Relaxed surfaces of Ca2GaReO6 (P21/c)

Miller indices refer to the conventional cell with roughly a = 5.4 Å, b = 5.5 Å, c = 9.3 Å, beta = 125.0°. A slab's termination, or an adsorbate's site, needn't be the most stable one. Unless it was free, the lattice is the bulk crystal's, which may come from another functional.

A (011) slab (12 Ca, 6 Ga, 36 O and 6 Re atoms, net moment 8 μB), relaxed in r2SCAN with the first 22 atoms held:
60
Lattice="5.3654 0 0 -0.1024 9.4067 0 0 0 28.4006" pbc="T T F"
Ga 2.734 1.718 11.97
Ga 0 6.421 11.97
O 4.349 2.648 12.715
Ca 2.775 4.703 12.882
O 3.204 0.088 12.991
O 3.75 6.833 13.089
O 1.078 7.645 13.058
O 0.47 4.936 13.192
Ca 0.144 0.308 13.31
O 1.656 2.361 13.476
Re 0.051 3.323 14.2
Re 2.683 8.027 14.2
O 3.812 4.286 14.924
Ca -0.042 6.339 15.091
O 4.998 1.711 15.209
O 4.288 8.408 15.343
O 1.615 9.221 15.312
O 2.264 6.558 15.409
Ca 2.692 1.943 15.518
O 1.119 3.998 15.686
Ga 0.102 0.225 16.43
Ga 2.734 4.929 16.43
Ga 2.675 7.803 7.445
O 4.229 8.802 8.319
Ca 2.821 1.334 8.47
O 3.183 6.238 8.649
O 0.595 1.639 8.779
O 3.589 3.525 8.763
O 1.098 4.539 8.781
Ca 0.06 6.582 8.967
O 1.557 8.553 8.999
Re 2.651 4.761 9.643
Re 0.084 0.131 9.692
O 3.82 1.087 10.453
Ca 5.316 3.106 10.546
O 4.224 5.195 10.835
O 1.608 6.005 10.847
O 4.908 7.916 10.787
O 2.229 3.399 10.984
Ca 2.589 8.125 11.08
O 1.147 0.747 11.244
O 4.346 5.875 17.176
Ca 2.759 7.938 17.314
O 3.175 3.26 17.426
O 1.185 1.466 17.534
O 3.844 0.632 17.593
O 0.463 8.151 17.649
Ca 0.119 3.524 17.754
O 1.621 5.611 17.903
Re 0.018 6.54 18.713
Re 2.747 1.851 18.759
O 3.839 7.422 19.32
Ca 5.298 0.078 19.467
O 4.41 2.205 19.649
O 4.855 4.896 19.6
O 1.756 3.241 19.659
O 2.178 0.578 19.832
Ca 2.677 5.374 19.912
O 1.031 7.04 20.077
Ga 0.099 3.412 20.885

A (100) slab (12 Ca, 6 Ga, 36 O and 6 Re atoms, net moment 8 μB), relaxed in r2SCAN with the first 20 atoms held:
60
Lattice="5.4956 0 0 0 9.2727 0 0 0 27.5883" pbc="T T F"
Ga 2.748 1.591 11.927
Ga 0 6.227 11.927
O 1.15 0.685 12.612
O 1.598 5.321 12.612
Ca 0.263 3.171 12.966
Ca 2.484 7.807 12.966
O 3.896 0.411 13.076
O 4.348 5.047 13.076
O 2.624 2.904 13.404
O 0.124 7.541 13.404
Re 0 0.068 14.136
Re 2.748 4.705 14.136
O 5.372 1.869 14.868
O 2.871 6.505 14.868
O 1.148 4.362 15.196
O 1.6 8.999 15.196
Ca 3.011 1.603 15.306
Ca 5.232 6.239 15.306
O 3.898 4.088 15.661
O 4.346 8.725 15.661
Ga 5.249 0.034 7.458
Ga 2.995 4.67 7.458
O 0.97 3.82 8.29
O 1.778 8.456 8.29
Ca 2.387 1.576 8.696
Ca 0.361 6.213 8.696
O 3.761 3.391 8.779
O 4.482 8.027 8.779
O 0.081 1.309 8.978
O 2.667 5.945 8.978
Re 5.454 3.129 9.658
Re 2.79 7.766 9.658
O 2.932 0.308 10.463
O 5.312 4.945 10.463
O 1.569 2.757 10.774
O 1.179 7.394 10.774
Ca 5.25 0.011 10.89
Ca 2.993 4.647 10.89
O 4.382 2.493 11.213
O 3.861 7.13 11.213
Ga 0 3.182 16.33
Ga 2.748 7.819 16.33
O 1.629 2.269 17.027
O 1.119 6.905 17.027
Ca 0.214 0.15 17.394
Ca 2.534 4.787 17.394
O 4.3 2.038 17.519
O 3.943 6.674 17.519
O 0.189 4.508 17.786
O 2.558 9.144 17.786
Re 2.631 1.673 18.654
Re 0.117 6.31 18.654
O 2.815 3.392 19.222
O 5.428 8.029 19.222
O 1.015 1.441 19.417
O 1.733 6.077 19.417
Ca 5.1 3.21 19.545
Ca 3.144 7.846 19.545
O 3.607 0.912 19.932
O 4.637 5.549 19.932

A (10-2) slab (12 Ca, 6 Ga, 36 O and 6 Re atoms, net moment 8 μB), relaxed in r2SCAN:
60
Lattice="5.4956 0 0 0 9.3905 0 0 0 28.1062" pbc="T T F"
Ga 2.692 1.64 7.493
O 2.923 9.136 8.249
O 5.344 4.239 8.258
O 1.124 1.811 8.724
O 1.66 6.706 8.733
Ca 5.227 9.316 8.697
Ca 3.135 4.885 8.752
O 4.318 7.013 9.048
O 3.962 2.093 9.051
Re 0.014 3.099 9.585
Re 2.727 7.829 9.607
O 1.644 4.001 10.31
O 1.131 8.78 10.397
O 4.373 4.307 10.744
Ca 0.263 6.208 10.736
Ca 2.474 1.514 10.779
O 3.829 8.973 10.8
O 2.629 6.524 11.146
O 0.098 1.876 11.168
Ga 5.487 0.03 11.891
Ga 2.743 4.695 11.859
O 2.869 2.875 12.625
O 5.358 7.562 12.601
O 1.139 5.033 12.931
O 1.59 0.345 12.972
Ca 5.223 3.19 13.02
Ca 2.988 7.867 12.986
O 4.331 0.677 13.371
O 3.899 5.36 13.355
Re 5.486 6.257 14.036
Re 2.738 1.562 14.07
O 1.583 7.143 14.735
O 1.151 2.46 14.751
Ca 2.476 4.629 15.086
O 4.338 7.475 15.134
Ca 0.24 9.343 15.12
O 3.887 2.786 15.175
O 2.61 0.258 15.505
O 0.122 4.944 15.481
Ga 5.491 3.124 16.248
Ga 2.74 7.789 16.216
O 2.845 5.943 16.938
O 5.377 1.295 16.96
Ca 5.222 6.306 17.328
O 1.081 8.237 17.306
Ca 3.011 1.611 17.371
O 1.625 3.512 17.362
O 3.879 8.429 17.709
O 4.391 3.818 17.796
Re 2.761 4.721 18.521
Re 5.475 9.381 18.499
O 1.57 0.806 19.058
O 1.214 5.726 19.055
O 4.408 1.114 19.373
Ca 0.387 2.934 19.354
O 3.872 6.008 19.382
Ca 2.479 7.894 19.409
O 2.596 3.58 19.848
O 0.176 8.073 19.857
Ga 5.44 6.179 20.613

A (011) slab (12 Ca, 6 Ga, 36 O and 6 Re atoms, net moment 8 μB), relaxed in r2SCAN with the first 20 atoms held:
60
Lattice="5.3654 0 0 -0.1024 9.4067 0 0 0 27.6557" pbc="T T F"
Ga 0 3.211 11.97
Ga 2.632 7.914 11.97
O 4.247 8.844 12.715
Ca 2.775 1.493 12.882
O 3.102 6.284 12.991
O 3.75 3.622 13.089
O 1.078 4.435 13.058
O 0.47 1.725 13.192
Ca 0.042 6.504 13.31
O 1.554 8.557 13.476
Re 0.051 0.113 14.2
Re 2.683 4.816 14.2
O 3.812 1.075 14.924
Ca 5.324 3.128 15.091
O 4.895 7.907 15.209
O 4.288 5.197 15.343
O 1.615 6.01 15.312
O 2.264 3.348 15.409
Ca 2.59 8.139 15.518
O 1.119 0.788 15.686
Ga 2.677 4.603 7.395
Ga 0.001 0.063 7.466
O 4.236 5.621 8.294
Ca 2.703 7.539 8.5
O 3.216 2.978 8.587
O 3.719 0.261 8.723
O 1.059 1.24 8.723
O 0.46 7.904 8.734
Ca 0.096 3.345 8.97
O 1.558 5.354 8.988
Re 2.688 1.58 9.662
Re -0.038 6.308 9.691
O 3.72 7.261 10.476
Ca 5.229 9.299 10.63
O 4.279 1.978 10.842
O 1.606 2.811 10.82
O 4.899 4.716 10.779
O 2.276 0.188 10.963
Ca 2.582 4.929 11.076
O 1.04 6.978 11.214
Ga 2.739 1.7 16.425
Ga -0.021 6.425 16.421
O 4.347 2.693 17.151
Ca 2.743 4.741 17.318
O 3.23 0.04 17.403
O 0.457 4.959 17.619
O 3.747 6.837 17.566
O 1.161 7.672 17.558
Ca 0.142 0.321 17.846
O 1.622 2.354 17.918
Re -0.011 3.307 18.708
Re 2.687 8.083 18.791
O 3.832 4.22 19.327
Ca 5.25 6.223 19.441
O 4.832 1.746 19.573
O 4.271 8.306 19.582
O 1.811 9.385 19.63
O 2.121 6.721 19.773
Ca 2.667 2.204 19.909
O 1.048 3.905 20.011

A (100) slab (12 Ca, 6 Ga, 36 O and 6 Re atoms, net moment 8 μB), relaxed in r2SCAN:
60
Lattice="5.4956 0 0 0 9.2727 0 0 0 28.2724" pbc="T T F"
Ga 5.181 0.038 7.48
O 1.931 8.605 8.295
O 0.977 3.755 8.415
Ca 2.371 1.653 8.746
Ca 0.369 6.113 8.683
O 4.553 7.988 8.77
O 3.781 3.365 8.901
O 0.053 1.304 9.002
O 2.677 6.046 8.987
Re 2.804 7.762 9.626
Re 5.396 3.112 9.677
O 2.962 0.311 10.489
O 5.291 4.931 10.48
O 1.198 7.386 10.734
O 1.581 2.722 10.814
Ca 2.935 4.65 10.809
Ca 5.26 9.269 10.918
O 3.874 7.166 11.191
O 4.425 2.469 11.268
Ga 2.755 1.59 11.948
Ga 5.484 6.227 11.937
O 1.603 5.325 12.604
O 1.173 0.644 12.654
Ca 2.483 7.801 12.948
Ca 0.291 3.185 12.971
O 3.903 0.4 13.1
O 4.345 5.063 13.056
O 2.637 2.896 13.413
O 0.128 7.523 13.395
Re 2.757 4.712 14.121
Re 0.009 0.061 14.151
O 5.385 1.877 14.86
O 2.876 6.523 14.877
O 1.155 4.373 15.173
O 1.597 8.983 15.217
Ca 3.039 1.588 15.301
Ca 5.231 6.245 15.325
O 3.921 4.129 15.619
O 4.351 8.721 15.668
Ga 0.007 3.183 16.325
Ga 2.736 7.819 16.335
O 1.678 2.304 17.004
O 1.126 6.88 17.082
Ca 2.512 4.777 17.355
Ca 0.187 0.123 17.463
O 4.329 2.052 17.458
O 3.945 6.66 17.538
O 0.214 4.462 17.783
O 2.543 9.115 17.793
Re 2.648 1.661 18.595
Re 0.056 6.284 18.647
O 2.801 3.469 19.271
O 5.425 8 19.286
O 1.033 1.408 19.372
Ca 5.119 3.12 19.527
O 1.805 6.058 19.503
Ca 3.117 7.933 19.589
O 3.725 1.018 19.857
O 4.679 5.441 19.977
Ga 2.434 4.735 20.792

A (111) slab (16 Ca, 8 Ga, 48 O and 8 Re atoms, net moment 8 μB), relaxed in r2SCAN:
80
Lattice="7.6805 0 0 -0.2557 10.7759 0 0 0 26.4503" pbc="T T F"
O 3.204 1.067 7.77
O 4.371 6.483 7.777
O 3.533 3.869 8.099
O 3.367 9.141 8.18
O 5.582 0.11 8.774
Re 3.838 5.358 8.993
Re 3.508 10.736 8.986
Ga 7.479 5.412 9.12
Ca 5.33 8.244 9.094
Ga -0.2 10.771 9.06
O 2.097 5.893 9.247
Ca 1.576 8.14 9.205
Ca 2.123 2.587 9.379
Ca 5.786 2.552 9.366
O 5.587 4.82 9.441
O 1.796 10.579 9.749
O 0.256 3.686 10.037
O 7.22 9.013 10.142
O 3.986 1.491 10.277
O 4.22 6.793 10.399
O 7.268 1.146 10.624
O 4.072 9.591 10.718
O 3.401 4.167 10.764
O 7.416 6.401 10.848
O 1.87 8.026 11.426
Ca 1.784 5.514 11.685
Re 0.001 2.638 11.794
O 5.766 3.075 11.795
Ca 5.482 5.425 11.785
O 1.872 2.148 11.861
Ga 3.822 2.647 11.903
Re -0.097 8.043 11.86
Ga 3.779 8.031 11.866
Ca 2.124 10.607 12.006
Ca 5.695 10.595 12.038
O 5.661 8.083 12.364
O 0.131 9.687 12.87
O 4.253 1.064 13.005
O 0.331 4.161 12.953
O 3.463 6.408 13.023
O 7.401 1.522 13.445
O 0.255 6.954 13.427
O 3.387 9.2 13.497
O 3.587 3.675 13.58
O 5.737 5.279 14.086
Ca 1.593 2.755 14.444
Ca 5.703 2.767 14.413
Ga -0.105 10.715 14.548
O 2.102 0.438 14.589
Ga -0.062 5.33 14.585
Re 3.815 5.318 14.591
Ca 5.916 7.936 14.665
O 5.632 10.286 14.656
Re 3.717 10.724 14.657
Ca 1.933 7.847 14.765
O 1.848 5.336 15.024
O 3.982 6.96 15.603
O 7.326 3.77 15.732
O 0.316 9.195 15.686
O 4.386 1.44 15.827
O 7.178 6.568 16.052
O -0.013 1.094 16.173
O 4.178 4.349 16.308
O 3.462 9.675 16.413
O 1.922 2.783 16.702
O 5.811 8.542 17.009
Ca 1.85 -0.001 17.071
Ca 5.868 0.033 17.085
Ca 2.142 5.222 17.245
O 1.62 7.469 17.204
Ga 3.919 7.949 17.331
Ga 3.918 2.59 17.391
Ca 6.068 5.117 17.356
Re 0.209 2.625 17.465
Re -0.121 8.004 17.457
O 6.072 2.476 17.677
O 0.351 4.22 18.27
O 0.185 9.493 18.351
O 0.769 1.519 18.68
O 7.028 6.879 18.673

A (10-2) slab (12 Ca, 6 Ga, 36 O and 6 Re atoms, net moment 8 μB), relaxed in r2SCAN with the first 20 atoms held:
60
Lattice="5.4956 0 0 0 9.3905 0 0 0 27.371" pbc="T T F"
O 2.871 2.861 11.872
O 5.372 7.556 11.872
O 1.598 0.337 12.221
O 1.15 5.032 12.221
Ca 5.232 3.183 12.271
Ca 3.011 7.878 12.271
O 4.348 0.681 12.636
O 3.896 5.376 12.636
Re 2.748 1.562 13.318
Re 0 6.257 13.318
O 1.148 2.444 13.999
O 1.6 7.139 13.999
O 3.898 2.788 14.415
Ca 2.484 4.636 14.365
O 4.346 7.483 14.415
Ca 0.263 9.332 14.365
O 2.624 0.263 14.764
O 0.124 4.958 14.764
Ga 0 3.124 15.499
Ga 2.748 7.819 15.499
O 5.376 4.327 7.566
O 2.867 9.022 7.566
Ca 5.157 0.099 8.041
O 1.096 1.904 8.01
Ca 3.086 4.794 8.041
O 1.652 6.599 8.01
O 3.992 2.203 8.356
O 4.251 6.899 8.356
Re 0.023 3.112 8.831
Re 2.724 7.807 8.831
O 1.608 4.015 9.635
O 1.14 8.71 9.635
Ca 2.478 1.514 9.994
O 4.368 4.305 10.033
Ca 0.27 6.209 9.994
O 3.875 9.001 10.033
O 0.124 1.863 10.429
O 2.623 6.558 10.429
Ga 5.49 0.021 11.15
Ga 2.753 4.716 11.15
O 5.409 1.278 16.241
O 2.835 5.973 16.241
Ca 3.019 1.613 16.621
O 1.633 3.52 16.588
Ca 5.225 6.308 16.621
O 1.115 8.216 16.588
O 4.383 3.796 17.008
O 3.86 8.492 17.008
Re 2.757 4.694 17.759
Re 5.487 9.389 17.759
O 1.588 0.944 18.391
O 1.16 5.639 18.391
Ca 0.318 3.072 18.619
Ca 2.43 7.768 18.619
O 4.378 1.265 18.678
O 3.866 5.96 18.678
O 2.621 3.446 19.111
O 0.127 8.142 19.111
Ga 2.852 1.456 19.957
Ga 5.391 6.152 19.957

A (12-2) slab (20 Ca, 10 Ga, 60 O and 10 Re atoms, net moment 16 μB), relaxed in r2SCAN with the first 38 atoms held:
100
Lattice="9.3905 0 0 -3.1422 10.3108 0 0 0 27.4347" pbc="T T F"
Ca -1.63 8.027 11.727
O 5.032 0.305 11.781
O -0.89 5.812 12.001
O 3.387 8.29 12.058
O 0.337 0.066 12.16
Ca -0.059 2.591 12.173
O 4.958 3.003 12.268
O 3.805 5.571 12.383
Ga 3.124 3.691 12.555
Ga 1.553 8.846 12.555
O 2.444 1.81 12.727
O 1.29 4.379 12.842
Ca 6.307 4.791 12.937
O 5.912 7.316 12.95
O 7.139 1.569 13.109
O -0.281 9.402 13.051
O 1.217 7.077 13.329
Ca 4.736 9.665 13.382
Re 1.562 0.381 13.717
Re -0.009 5.536 13.717
Ca 4.636 1.407 14.052
O 8.156 3.995 14.106
O 2.234 9.503 14.325
O 0.263 1.67 14.383
O 3.461 3.757 14.485
Ca 3.065 6.282 14.498
O -1.308 6.694 14.593
O -2.462 9.262 14.708
Ga 7.819 2.226 14.88
Ga 6.248 7.382 14.88
O 5.568 5.501 15.052
O 4.414 8.07 15.167
O 2.788 0.696 15.275
Ca 0.041 8.482 15.261
O 5.985 2.782 15.376
O 0.872 5.26 15.434
O 7.483 0.457 15.654
Ca 1.612 3.046 15.707
O -0.223 7.812 7.326
O 0.144 3.193 7.599
Ca -0.479 5.486 7.655
Ga 2.998 6.627 7.862
O 1.84 5.116 8.167
O 2.876 2.535 8.318
O 7.078 4.546 8.611
O 1.145 9.707 8.681
Ca 7.766 2.441 8.839
Re 1.436 3.335 8.898
Re -0.088 8.468 8.954
Ca 4.736 4.282 9.457
O -0.969 6.876 9.549
O 5.442 2.114 9.697
O 3.511 6.653 9.786
O 0.671 1.724 9.853
Ca 3.031 9.13 9.919
O -1.332 9.551 9.898
O 0.18 4.347 9.998
O 7.568 0.601 10.259
Ga 7.772 5.114 10.286
Ga 6.228 10.277 10.343
Ca 3.2 1.246 10.43
O 5.54 8.459 10.388
O 2.736 3.65 10.595
O 0.902 8.195 10.741
O 5.981 5.704 10.795
Ca 1.596 5.905 11.007
O 7.414 3.312 11.111
Re 6.226 1.8 11.373
Re 4.701 7.007 11.378
Re 4.657 4.052 16.07
Re 3.132 9.217 16.091
Ca 7.647 5.182 16.356
O 1.87 7.689 16.413
O 3.359 5.347 16.629
O 8.343 2.985 16.824
Ca 6.153 9.872 16.841
O 6.708 7.486 16.903
Ga 3.175 0.719 17.091
O 3.794 2.517 17.078
O 4.993 0.08 17.23
Ga 1.565 5.9 17.168
Ca 6.213 1.946 17.547
O -0.578 9.243 17.52
O 1.276 1.436 17.648
O 5.748 4.357 17.564
O -0.387 6.444 17.724
O 1.085 4.078 17.879
O 4.046 8.815 17.85
Ca 4.575 6.515 18.186
Re -0.019 2.56 18.333
O 8.165 1.066 18.554
Re -1.659 7.756 18.589
Ca 1.537 8.541 18.607
O 2.232 6.421 18.897
O -2.749 9.125 19.039
O 6.742 6.508 19.358
Ga 4.661 9.696 19.568
Ca 0.402 5.5 19.707
O -0.367 7.82 19.849
O -0.316 3.255 19.912

A (010) slab (8 Ca, 4 Ga, 24 O and 4 Re atoms, net moment 4 μB), relaxed in r2SCAN:
40
Lattice="5.3654 0 0 -0.1024 7.6344 0 0 0 26.463" pbc="T T F"
O 4.271 4.329 7.664
O 1.517 3.53 8.132
Ca 2.66 5.559 8.87
Re -0.04 3.826 8.959
Ga 0.02 0.027 9.068
O 4.847 2.058 9.129
O 0.452 5.608 9.396
Ca 2.577 1.957 9.476
O 3.569 7.336 10.037
O 3.784 4.166 10.268
O 1.096 0.33 10.748
O 1.083 3.423 10.751
Ca 5.226 5.651 11.623
O 3.1 1.871 11.744
Re 2.565 7.609 11.818
Ga 2.624 3.801 11.871
O 2.167 5.726 11.978
Ca 0.022 1.915 12.115
O 4.158 7.316 12.91
O 4.202 4.12 12.995
O 1.57 0.303 13.468
O 1.526 3.499 13.553
Ca 2.654 5.732 14.348
O 4.901 1.909 14.485
Re 5.299 3.792 14.645
Ga 5.255 7.619 14.592
O 0.366 5.688 14.719
Ca 2.594 1.834 14.84
O 3.727 4.147 15.715
O 3.714 7.24 15.712
O 1.153 0.349 16.195
O 0.937 3.519 16.426
Ca 5.209 5.774 16.987
O 3.186 1.791 17.067
O 2.113 5.875 17.334
Ga 2.651 3.845 17.395
Re 2.694 0.009 17.504
Ca 0.028 1.741 17.593
O 4.149 7.348 18.331
O 1.64 0.512 18.799

A (110) slab (12 Ca, 6 Ga, 36 O and 6 Re atoms, net moment 8 μB), relaxed in r2SCAN with the first 24 atoms held:
60
Lattice="7.6805 0 0 3.6766 8.5127 0 0 0 25.2464" pbc="T T F"
Ca 2.24 2.486 10.85
Ca 5.986 2.477 10.953
O 3.621 6.65 11.104
O 5.769 8.355 11.129
O 4.251 3.96 11.41
Re 0.148 0.01 11.597
Ga 3.989 0.01 11.597
O 7.402 4.573 11.785
O 5.885 0.179 12.065
O 8.033 1.883 12.091
Ca 5.667 6.056 12.242
Ca 9.414 6.047 12.345
O 3.572 1.621 12.671
O 2.063 3.861 13.143
O 7.358 7.37 13.212
Re 3.953 3.418 13.319
Ga 7.793 3.418 13.319
O 4.224 7.978 13.426
O 5.843 2.974 13.495
O 4.334 5.214 13.967
Ca 6.172 0.788 14.293
Ca 2.238 0.779 14.396
O 7.553 4.952 14.547
O 9.701 6.657 14.573
O 3.468 2.504 6.566
Ca 2.293 4.388 7.51
O 5.777 1.348 7.58
O 3.257 0.112 7.77
Re 4.084 1.655 7.988
Ga 7.829 1.844 8.186
O 8.143 5.657 8.193
O 3.475 6.085 8.356
O 3.628 3.216 8.905
Ca 5.274 7.516 8.948
Ca 9.468 7.6 8.957
O 7.319 3.275 9.328
O 7.517 0.495 9.629
O 5.791 5.492 9.825
O 4.374 1.093 9.877
Re 7.658 5.092 9.855
Ga 3.793 5.102 9.95
O 9.546 4.64 10.173
O 8.066 6.901 10.57
O 8.187 2.288 14.928
Ga 3.9 6.818 14.998
Re 7.783 6.832 15.123
O 3.658 2.894 15.256
O 4.297 0.2 15.419
O 5.901 7.074 15.492
Ca 5.604 4.351 15.724
Ca 2.047 4.484 15.77
O 0.029 0.022 16.031
O 6.027 2.146 16.507
O 3.898 5.719 16.592
O 8.137 6.302 16.741
Ga 4.011 1.59 16.808
Re 7.803 1.813 16.896
O 8.459 3.367 17.334
Ca 4.879 7.405 17.59
O 0.417 0.885 18.371

A (11-3) slab (16 Ca, 8 Ga, 48 O and 8 Re atoms, net moment 8 μB), relaxed in r2SCAN:
80
Lattice="7.6805 0 0 0.1126 10.8798 0 0 0 26.3483" pbc="T T F"
O 4.376 1.086 7.733
O 4.414 6.491 7.756
O 4.155 9.237 8.141
O 3.58 3.862 8.175
O 2.106 0.103 8.852
Re 3.946 5.397 9.012
Ga 7.708 5.411 9.023
Re 4.058 10.799 8.972
Ga 0.05 0.041 9.066
Ca 5.53 2.599 9.095
Ca 1.996 2.491 9.171
O 2.197 5.927 9.286
Ca 2.332 8.222 9.349
Ca 5.937 8.17 9.286
O 5.736 4.862 9.368
O 5.772 10.727 9.671
O 0.319 9.131 9.918
O 0.505 3.857 10.234
O 3.707 1.549 10.269
O 4.352 6.957 10.33
O 0.388 1.11 10.703
O 7.433 6.604 10.677
O 3.562 9.669 10.671
O 3.654 4.333 10.807
O 5.9 2.698 11.364
Ca 5.683 5.316 11.699
Ca 1.816 5.359 11.701
Re 0.1 2.724 11.804
O 2.056 7.707 11.785
Re 0.153 8.176 11.752
Ga 3.998 8.192 11.847
O 5.934 8.651 11.811
Ga 3.951 2.738 11.867
Ca 6.011 0.1 11.961
Ca 2.184 0.185 11.956
O 1.986 2.721 12.278
O 0.521 9.775 12.845
O 4.164 1.092 12.919
O 7.493 4.37 12.88
O 4.383 6.677 13.052
O 7.413 1.529 13.296
O 7.633 7.114 13.429
O 4.304 3.836 13.469
O 3.708 9.31 13.503
O 2.13 5.485 14.07
Ca 1.932 8.021 14.393
Ca 5.786 8.106 14.387
Ga 0.119 0.014 14.501
Ga 0.165 5.467 14.482
Re 4.017 5.482 14.545
O 5.976 10.434 14.538
Re 3.963 0.03 14.596
O 2.06 0.499 14.563
Ca 2.3 2.847 14.647
Ca 6.114 2.89 14.649
O 5.897 5.507 14.984
O 0.462 3.872 15.541
O 3.729 7.096 15.645
O 4.364 1.601 15.671
O 0.667 9.417 15.677
O 7.445 1.249 16.018
O 3.612 4.349 16.114
O 0.409 6.657 16.08
O 3.91 9.955 16.43
O 6.138 8.359 16.678
O 6.061 3.343 16.98
Ca 1.896 10.864 17
Ca 5.86 0.035 17.062
O 1.919 2.279 17.062
Ca 2.12 5.715 17.177
Re 0.171 2.809 17.336
Ga 4.089 2.794 17.325
Ca 6.267 5.607 17.253
Ga 4.066 8.164 17.282
Re 0.171 8.286 17.377
O 2.01 8.103 17.497
O 0.536 4.344 18.174
O 7.755 9.849 18.208
O 7.382 1.715 18.592
O 7.421 7.12 18.615

A (101) slab (16 Ca, 8 Ga, 48 O and 8 Re atoms, net moment 12 μB), relaxed in r2SCAN:
80
Lattice="5.4956 0 0 0 13.0862 0 0 0 28.5697" pbc="T T F"
O 2.529 5.019 7.585
O 1.733 7.656 7.771
O 4.272 7.021 8.121
Re 2.693 6.458 8.58
Ga 2.794 0.014 8.812
Ca 3.036 3.293 8.951
Ca 2.469 9.672 8.964
O 0.088 9.5 9.12
O 0.976 12.118 9.235
O 3.777 11.504 9.503
O 1.267 5.748 9.795
O 3.928 5.22 9.94
O 2.876 7.79 10.156
Re 5.446 10.891 10.244
Ca 5.242 7.499 10.295
O 1.505 3.11 10.518
Ca 0.295 1.009 10.593
Ga 0.021 4.368 10.558
O 2.635 0.616 10.672
O 4.375 2.763 10.753
O 1.614 10.148 11.158
O 4.35 9.728 11.491
O 5.371 12.154 11.694
Ca 2.526 5.547 11.819
Re 2.769 2.157 11.884
Ga 2.759 8.666 11.942
Ca 3.003 11.845 11.971
O 0.208 4.984 12.302
O 1.12 7.581 12.287
O 3.923 7.198 12.6
O 1.129 1.463 12.841
O 3.946 1.088 13.107
O 2.937 3.697 13.169
Ca 0.265 9.834 13.355
Re 0.009 6.56 13.531
Ga 0 13.072 13.598
Ca 5.228 3.181 13.653
O 2.586 9.412 13.746
O 1.607 11.951 13.828
O 4.35 11.563 14.118
O 1.602 5.914 14.452
O 4.355 5.525 14.742
O 5.334 8.064 14.823
Ca 2.48 1.209 14.917
Ga 2.748 4.405 14.972
Re 2.757 10.916 15.039
Ca 3.013 7.642 15.214
O 0.189 0.693 15.4
O 1.198 3.302 15.463
O 3.877 2.927 15.729
O 1.175 10.278 15.97
O 3.868 9.895 16.283
O 2.956 12.492 16.268
Ca 0.255 5.632 16.599
Ga 0.011 8.81 16.628
Re 0.022 2.233 16.685
Ca 5.274 11.929 16.751
O 2.623 5.322 16.875
O 1.603 7.748 17.079
O 4.362 7.328 17.412
O 1.627 1.627 17.817
O 5.383 3.774 17.898
Ga 2.769 0.022 18.011
Ca 3.043 3.382 17.977
O 4.253 1.28 18.051
Re 2.699 6.586 18.326
Ca 2.494 9.978 18.274
O 0.128 9.686 18.414
O 1.18 12.257 18.629
O 4.015 11.728 18.775
O 1.029 5.972 19.067
O 3.724 5.358 19.335
O 2.836 7.976 19.45
Ca 0.289 1.097 19.619
Ca 5.217 7.805 19.606
Ga 0.046 4.376 19.757
Re 5.441 11.018 19.989
O 1.525 10.455 20.449
O 4.481 9.821 20.799
O 5.277 12.457 20.985

A (20-1) slab (20 Ca, 10 Ga, 60 O and 10 Re atoms, net moment 12 μB), relaxed in r2SCAN with the first 48 atoms held:
100
Lattice="5.4956 0 0 0 16.1173 0 0 0 29.7271" pbc="T T F"
O 3.896 10.838 11.844
O 2.871 1.073 11.897
O 4.346 3.425 12.051
Ca 2.484 9.003 12.252
Ca 5.232 0.937 12.392
O 1.598 6.516 12.593
O 0.124 8.867 12.747
O 1.148 15.22 12.8
Ga 2.748 2.741 12.957
Re 0 10.8 12.957
O 4.348 6.379 13.115
O 5.372 12.732 13.168
O 3.898 15.083 13.322
Ca 0.263 4.545 13.523
Ca 3.011 12.596 13.662
O 1.15 2.057 13.864
O 2.624 4.408 14.017
O 1.6 10.761 14.071
Re 2.748 6.341 14.228
Ga 0 14.399 14.228
O 3.896 1.921 14.385
O 2.871 8.273 14.439
O 4.346 10.625 14.593
Ca 2.484 0.086 14.794
Ca 5.232 8.137 14.933
O 1.598 13.715 15.134
O 1.148 6.302 15.342
O 0.124 16.067 15.288
Re 0 1.882 15.499
Ga 2.748 9.941 15.499
O 5.372 3.814 15.71
O 4.348 13.579 15.656
O 3.898 6.166 15.863
Ca 0.263 11.744 16.065
Ca 3.011 3.678 16.204
O 1.15 9.257 16.405
O 1.6 1.843 16.612
O 2.624 11.608 16.559
Ga 0 5.482 16.77
Re 2.748 13.54 16.77
O 3.896 9.12 16.927
O 2.871 15.473 16.98
O 4.346 1.707 17.134
Ca 2.484 7.285 17.335
Ca 5.232 15.337 17.475
O 1.598 4.798 17.676
O 0.124 7.149 17.83
O 1.148 13.502 17.883
O 1.649 8.186 7.648
Ga 2.832 4.422 7.883
O 4.364 8.138 8.208
Ca 0.29 6.323 8.57
O 1.036 3.891 8.841
O 2.652 6.204 9.013
Re 2.759 8.097 8.982
Ga 5.265 0.007 9.078
O 3.766 3.601 9.432
O 2.791 9.871 9.502
Ca 2.36 1.82 9.849
Ca 5.219 9.686 9.935
O 1.715 15.477 10.113
O 0.074 1.63 10.185
O 1.164 7.972 10.26
Re 5.443 3.595 10.36
Ga 2.784 11.665 10.475
O 5.309 5.567 10.61
O 4.413 15.252 10.701
O 3.873 7.878 10.781
Ca 0.312 13.512 11.113
Ca 3.003 5.403 11.157
O 1.038 11.109 11.19
O 1.541 3.544 11.538
O 2.618 13.322 11.525
Re 2.762 15.248 11.627
Ga 5.479 7.178 11.694
Ga 2.731 1.041 18.019
Re 0.05 9.089 18.121
O 4.269 4.709 18.239
O 5.346 10.957 18.174
O 3.793 13.21 18.526
Ca 0.21 2.834 18.591
Ca 3.062 10.806 18.644
O 1.142 0.387 18.944
O 2.567 2.76 19.048
O 1.62 9.096 18.963
Ga 0.054 12.674 19.318
Re 2.61 4.671 19.425
O 3.878 0.306 19.474
O 2.798 6.479 19.468
O 4.499 8.836 19.563
Ca 2.495 14.663 19.771
Ca 5.052 6.438 19.892
O 0.996 4.687 20.208
O 0.038 14.549 20.182
O 5.424 1.998 20.693
Re 0.064 0.178 20.769
O 3.562 4.304 20.885
Ca 3.108 1.91 21.105
O 1.663 0.087 21.541
O 4.434 0.043 22.089
